Relaxed crystal structures

LaO (P-3m1), relaxed in r2SCAN+rVV10:
{"group": "P-3m1", "cell": {"a": 4.019, "c": 6.669}, "sites": [["La", "2d", "1/3", "2/3", 0.2719], ["O", "2d", "1/3", "2/3", 0.6374]]}

AcO (F-43m), relaxed in r2SCAN+rVV10:
{"group": "F-43m", "cell": {"a": 5.867}, "sites": [["Ac", "4a", 0, 0, 0], ["O", "4c", 0.25, 0.25, 0.25]]}

AcO (P-3m1), relaxed in r2SCAN+rVV10:
{"group": "P-3m1", "cell": {"a": 4.175, "c": 7.014}, "sites": [["Ac", "2d", "1/3", "2/3", 0.2739], ["O", "2d", "1/3", "2/3", 0.6322]]}

AcO (R-3m), relaxed in r2SCAN+rVV10:
{"group": "R-3m", "cell": {"a": 4.062, "c": 29.118}, "sites": [["Ac", "3b", 0, 0, 0.5], ["Ac", "6c", 0, 0, 0.2806], ["O", "3a", 0, 0, 0], ["O", "6c", 0, 0, 0.4115]]}

AcO (P-3m1), relaxed in r2SCAN+rVV10:
{"group": "P-3m1", "cell": {"a": 4.073, "c": 19.309}, "sites": [["Ac", "2d", "2/3", "1/3", 0.0833], ["Ac", "2d", "1/3", "2/3", 0.2421], ["Ac", "2d", "2/3", "1/3", 0.4109], ["O", "2d", "1/3", "2/3", 0.0469], ["O", "2c", 0, 0, 0.1632], ["O", "2d", "2/3", "1/3", 0.2785]]}

AcO (P-3m1), relaxed in r2SCAN+rVV10:
{"group": "P-3m1", "cell": {"a": 4.025, "c": 38.057}, "sites": [["Ac", "2d", "2/3", "1/3", 0.0427], ["Ac", "2d", "1/3", "2/3", 0.1248], ["Ac", "2d", "2/3", "1/3", 0.2104], ["Ac", "2d", "1/3", "2/3", 0.2921], ["Ac", "2c", 0, 0, 0.3688], ["Ac", "2d", "2/3", "1/3", 0.4586], ["O", "2d", "1/3", "2/3", 0.0238], ["O", "2c", 0, 0, 0.0838], ["O", "2d", "2/3", "1/3", 0.1438], ["O", "2d", "1/3", "2/3", 0.1914], ["O", "2c", 0, 0, 0.2529], ["O", "2d", "2/3", "1/3", 0.3194]]}

AcO (P3m1), relaxed in r2SCAN+rVV10:
{"group": "P3m1", "cell": {"a": 4.071, "c": 60.734}, "sites": [["Ac", "1a", 0, 0, 0], ["Ac", "1c", "2/3", "1/3", 0.0502], ["Ac", "1b", "1/3", "2/3", 0.1006], ["Ac", "1c", "2/3", "1/3", 0.1536], ["Ac", "1b", "1/3", "2/3", 0.2042], ["Ac", "1c", "2/3", "1/3", 0.2572], ["Ac", "1b", "1/3", "2/3", 0.3078], ["Ac", "1c", "2/3", "1/3", 0.3607], ["Ac", "1b", "1/3", "2/3", 0.4113], ["Ac", "1c", "2/3", "1/3", 0.4642], ["Ac", "1b", "1/3", "2/3", 0.5148], ["Ac", "1c", "2/3", "1/3", 0.5678], ["Ac", "1b", "1/3", "2/3", 0.6184], ["Ac", "1c", "2/3", "1/3", 0.6717], ["Ac", "1b", "1/3", "2/3", 0.733], ["Ac", "1a", 0, 0, 0.7856], ["Ac", "1b", "1/3", "2/3", 0.8393], ["Ac", "1c", "2/3", "1/3", 0.8926], ["Ac", "1b", "1/3", "2/3", 0.9464], ["O", "1b", "1/3", "2/3", 0.0354], ["O", "1a", 0, 0, 0.0744], ["O", "1c", "2/3", "1/3", 0.1121], ["O", "1b", "1/3", "2/3", 0.142], ["O", "1a", 0, 0, 0.1788], ["O", "1c", "2/3", "1/3", 0.2156], ["O", "1b", "1/3", "2/3", 0.2455], ["O", "1a", 0, 0, 0.2823], ["O", "1c", "2/3", "1/3", 0.3192], ["O", "1b", "1/3", "2/3", 0.3491], ["O", "1a", 0, 0, 0.3858], ["O", "1c", "2/3", "1/3", 0.4227], ["O", "1b", "1/3", "2/3", 0.4526], ["O", "1a", 0, 0, 0.4894], ["O", "1c", "2/3", "1/3", 0.5263], ["O", "1b", "1/3", "2/3", 0.5562], ["O", "1a", 0, 0, 0.593], ["O", "1c", "2/3", "1/3", 0.6298], ["O", "1b", "1/3", "2/3", 0.6603]]}

AcO (R3m), relaxed in r2SCAN+rVV10:
{"group": "R3m", "cell": {"a": 4.071, "c": 182.339}, "sites": [["Ac", "3a", 0, 0, 0], ["Ac", "3a", 0, 0, 0.6832], ["Ac", "3a", 0, 0, 0.3667], ["Ac", "3a", 0, 0, 0.7177], ["Ac", "3a", 0, 0, 0.4012], ["Ac", "3a", 0, 0, 0.7522], ["Ac", "3a", 0, 0, 0.4357], ["Ac", "3a", 0, 0, 0.7867], ["Ac", "3a", 0, 0, 0.4702], ["Ac", "3a", 0, 0, 0.8212], ["Ac", "3a", 0, 0, 0.5047], ["Ac", "3a", 0, 0, 0.8557], ["Ac", "3a", 0, 0, 0.5392], ["Ac", "3a", 0, 0, 0.8903], ["Ac", "3a", 0, 0, 0.5774], ["Ac", "3a", 0, 0, 0.2617], ["Ac", "3a", 0, 0, 0.9462], ["Ac", "3a", 0, 0, 0.6308], ["Ac", "3a", 0, 0, 0.3154], ["O", "3a", 0, 0, 0.3449], ["O", "3a", 0, 0, 0.0246], ["O", "3a", 0, 0, 0.7039], ["O", "3a", 0, 0, 0.3805], ["O", "3a", 0, 0, 0.0594], ["O", "3a", 0, 0, 0.7384], ["O", "3a", 0, 0, 0.415], ["O", "3a", 0, 0, 0.0939], ["O", "3a", 0, 0, 0.7729], ["O", "3a", 0, 0, 0.4495], ["O", "3a", 0, 0, 0.1284], ["O", "3a", 0, 0, 0.8074], ["O", "3a", 0, 0, 0.484], ["O", "3a", 0, 0, 0.1629], ["O", "3a", 0, 0, 0.8418], ["O", "3a", 0, 0, 0.5185], ["O", "3a", 0, 0, 0.1974], ["O", "3a", 0, 0, 0.8763], ["O", "3a", 0, 0, 0.5532]]}

AcO (P3m1), relaxed in r2SCAN+rVV10:
{"group": "P3m1", "cell": {"a": 4.048, "c": 44.785}, "sites": [["Ac", "1a", 0, 0, 0], ["Ac", "1c", "2/3", "1/3", 0.0663], ["Ac", "1b", "1/3", "2/3", 0.1353], ["Ac", "1c", "2/3", "1/3", 0.2077], ["Ac", "1b", "1/3", "2/3", 0.2769], ["Ac", "1c", "2/3", "1/3", 0.3491], ["Ac", "1b", "1/3", "2/3", 0.4183], ["Ac", "1c", "2/3", "1/3", 0.4906], ["Ac", "1b", "1/3", "2/3", 0.5598], ["Ac", "1c", "2/3", "1/3", 0.6322], ["Ac", "1b", "1/3", "2/3", 0.701], ["Ac", "1a", 0, 0, 0.7791], ["Ac", "1c", "2/3", "1/3", 0.8522], ["Ac", "1b", "1/3", "2/3", 0.9246], ["O", "1b", "1/3", "2/3", 0.044], ["O", "1a", 0, 0, 0.0985], ["O", "1c", "2/3", "1/3", 0.1506], ["O", "1b", "1/3", "2/3", 0.191], ["O", "1a", 0, 0, 0.2411], ["O", "1c", "2/3", "1/3", 0.292], ["O", "1b", "1/3", "2/3", 0.3326], ["O", "1a", 0, 0, 0.3826], ["O", "1c", "2/3", "1/3", 0.4335], ["O", "1b", "1/3", "2/3", 0.474], ["O", "1a", 0, 0, 0.5241], ["O", "1c", "2/3", "1/3", 0.5749], ["O", "1b", "1/3", "2/3", 0.6155], ["O", "1a", 0, 0, 0.6664]]}

GdO (P3m1), relaxed in r2SCAN+rVV10:
{"group": "P3m1", "cell": {"a": 3.695, "c": 55.777}, "sites": [["Gd", "1a", 0, 0, 0], ["Gd", "1c", "2/3", "1/3", 0.0469], ["Gd", "1b", "1/3", "2/3", 0.0983], ["Gd", "1c", "2/3", "1/3", 0.1518], ["Gd", "1b", "1/3", "2/3", 0.2042], ["Gd", "1c", "2/3", "1/3", 0.2576], ["Gd", "1b", "1/3", "2/3", 0.31], ["Gd", "1c", "2/3", "1/3", 0.3635], ["Gd", "1b", "1/3", "2/3", 0.4158], ["Gd", "1c", "2/3", "1/3", 0.4693], ["Gd", "1b", "1/3", "2/3", 0.5217], ["Gd", "1c", "2/3", "1/3", 0.5752], ["Gd", "1b", "1/3", "2/3", 0.6275], ["Gd", "1c", "2/3", "1/3", 0.6812], ["Gd", "1b", "1/3", "2/3", 0.74], ["Gd", "1c", "2/3", "1/3", 0.7903], ["Gd", "1b", "1/3", "2/3", 0.8432], ["Gd", "1c", "2/3", "1/3", 0.8957], ["Gd", "1b", "1/3", "2/3", 0.9469], ["O", "1b", "1/3", "2/3", 0.028], ["O", "1a", 0, 0, 0.0713], ["O", "1c", "2/3", "1/3", 0.1096], ["O", "1b", "1/3", "2/3", 0.1403], ["O", "1a", 0, 0, 0.1779], ["O", "1c", "2/3", "1/3", 0.2155], ["O", "1b", "1/3", "2/3", 0.2462], ["O", "1a", 0, 0, 0.2837], ["O", "1c", "2/3", "1/3", 0.3213], ["O", "1b", "1/3", "2/3", 0.352], ["O", "1a", 0, 0, 0.3895], ["O", "1c", "2/3", "1/3", 0.4271], ["O", "1b", "1/3", "2/3", 0.4578], ["O", "1a", 0, 0, 0.4954], ["O", "1c", "2/3", "1/3", 0.533], ["O", "1b", "1/3", "2/3", 0.5637], ["O", "1a", 0, 0, 0.6012], ["O", "1c", "2/3", "1/3", 0.6387], ["O", "1b", "1/3", "2/3", 0.6702]]}

LaO (Cmcm), relaxed in r2SCAN+rVV10:
{"group": "Cmcm", "cell": {"a": 3.597, "b": 62.384, "c": 3.634}, "sites": [["La", "4c", 0, 0.0252, 0.25], ["La", "4c", 0, 0.1051, 0.25], ["La", "4c", 0, 0.1879, 0.25], ["La", "4c", 0, 0.2707, 0.25], ["La", "4c", 0, 0.3524, 0.25], ["La", "4c", 0, 0.4355, 0.25], ["O", "4c", 0, 0.0645, 0.25], ["O", "4c", 0, 0.1462, 0.25], ["O", "4c", 0, 0.2293, 0.25], ["O", "4c", 0, 0.3114, 0.25], ["O", "4c", 0, 0.3935, 0.25], ["O", "4c", 0, 0.4774, 0.25]]}

LaO (P3m1), relaxed in r2SCAN:
{"group": "P3m1", "cell": {"a": 3.657, "c": 50.937}, "sites": [["La", "1a", 0, 0, 0], ["La", "1b", "1/3", "2/3", 0.06], ["La", "1c", "2/3", "1/3", 0.1183], ["La", "1a", 0, 0, 0.1762], ["La", "1b", "1/3", "2/3", 0.2342], ["La", "1c", "2/3", "1/3", 0.2924], ["La", "1a", 0, 0, 0.3503], ["La", "1b", "1/3", "2/3", 0.4085], ["La", "1c", "2/3", "1/3", 0.4664], ["La", "1a", 0, 0, 0.5246], ["La", "1b", "1/3", "2/3", 0.5826], ["La", "1c", "2/3", "1/3", 0.6407], ["La", "1a", 0, 0, 0.6987], ["La", "1b", "1/3", "2/3", 0.7568], ["La", "1c", "2/3", "1/3", 0.8149], ["La", "1a", 0, 0, 0.8726], ["La", "1b", "1/3", "2/3", 0.9314], ["O", "1c", "2/3", "1/3", 0.0333], ["O", "1a", 0, 0, 0.088], ["O", "1b", "1/3", "2/3", 0.1476], ["O", "1c", "2/3", "1/3", 0.205], ["O", "1a", 0, 0, 0.2634], ["O", "1b", "1/3", "2/3", 0.3213], ["O", "1c", "2/3", "1/3", 0.3795], ["O", "1a", 0, 0, 0.4374], ["O", "1b", "1/3", "2/3", 0.4956], ["O", "1c", "2/3", "1/3", 0.5535], ["O", "1a", 0, 0, 0.6116], ["O", "1b", "1/3", "2/3", 0.6697], ["O", "1c", "2/3", "1/3", 0.7276], ["O", "1a", 0, 0, 0.7861], ["O", "1b", "1/3", "2/3", 0.8433], ["O", "1c", "2/3", "1/3", 0.9038], ["O", "1a", 0, 0, 0.9551]]}

LaO (P-3m1), relaxed in r2SCAN:
{"group": "P-3m1", "cell": {"a": 3.689, "c": 60.066}, "sites": [["La", "2d", "2/3", "1/3", 0.0281], ["La", "2d", "1/3", "2/3", 0.0806], ["La", "2c", 0, 0, 0.1284], ["La", "2d", "2/3", "1/3", 0.1777], ["La", "2d", "1/3", "2/3", 0.2263], ["La", "2c", 0, 0, 0.2753], ["La", "2d", "2/3", "1/3", 0.3242], ["La", "2d", "1/3", "2/3", 0.3728], ["La", "2c", 0, 0, 0.4223], ["La", "2d", "2/3", "1/3", 0.4708], ["O", "2d", "1/3", "2/3", 0.015], ["O", "2c", 0, 0, 0.0554], ["O", "2d", "2/3", "1/3", 0.1042], ["O", "2d", "1/3", "2/3", 0.1531], ["O", "2c", 0, 0, 0.2021], ["O", "2d", "2/3", "1/3", 0.2508], ["O", "2d", "1/3", "2/3", 0.2999], ["O", "2c", 0, 0, 0.3483], ["O", "2d", "2/3", "1/3", 0.398], ["O", "2d", "1/3", "2/3", 0.4446]]}

LaO (P4/nmm), relaxed in r2SCAN:
{"group": "P4/nmm", "origin": 2, "cell": {"a": 3.667, "c": 52.644}, "sites": [["La", "2c", 0.25, 0.25, 0.0263], ["La", "2c", 0.25, 0.25, 0.1333], ["La", "2c", 0.25, 0.25, 0.2327], ["La", "2c", 0.25, 0.25, 0.3299], ["La", "2c", 0.25, 0.25, 0.4266], ["La", "2c", 0.25, 0.25, 0.5239], ["La", "2c", 0.25, 0.25, 0.6218], ["La", "2c", 0.25, 0.25, 0.7201], ["La", "2c", 0.25, 0.25, 0.8168], ["La", "2c", 0.25, 0.25, 0.913], ["O", "2a", 0.75, 0.25, 0], ["O", "2c", 0.25, 0.25, 0.0837], ["O", "2c", 0.25, 0.25, 0.1831], ["O", "2c", 0.25, 0.25, 0.2817], ["O", "2c", 0.25, 0.25, 0.3782], ["O", "2c", 0.25, 0.25, 0.475], ["O", "2c", 0.25, 0.25, 0.5727], ["O", "2c", 0.25, 0.25, 0.6712], ["O", "2c", 0.25, 0.25, 0.7689], ["O", "2c", 0.25, 0.25, 0.8645]]}

AcO (P-3m1), relaxed in r2SCAN+rVV10:
{"group": "P-3m1", "cell": {"a": 4.099, "c": 26.223}, "sites": [["Ac", "2d", "2/3", "1/3", 0.0609], ["Ac", "2d", "1/3", "2/3", 0.1769], ["Ac", "2d", "2/3", "1/3", 0.2994], ["Ac", "2d", "1/3", "2/3", 0.4407], ["O", "2d", "1/3", "2/3", 0.0347], ["O", "2c", 0, 0, 0.1189], ["O", "2d", "2/3", "1/3", 0.2031], ["O", "2d", "1/3", "2/3", 0.2735]]}
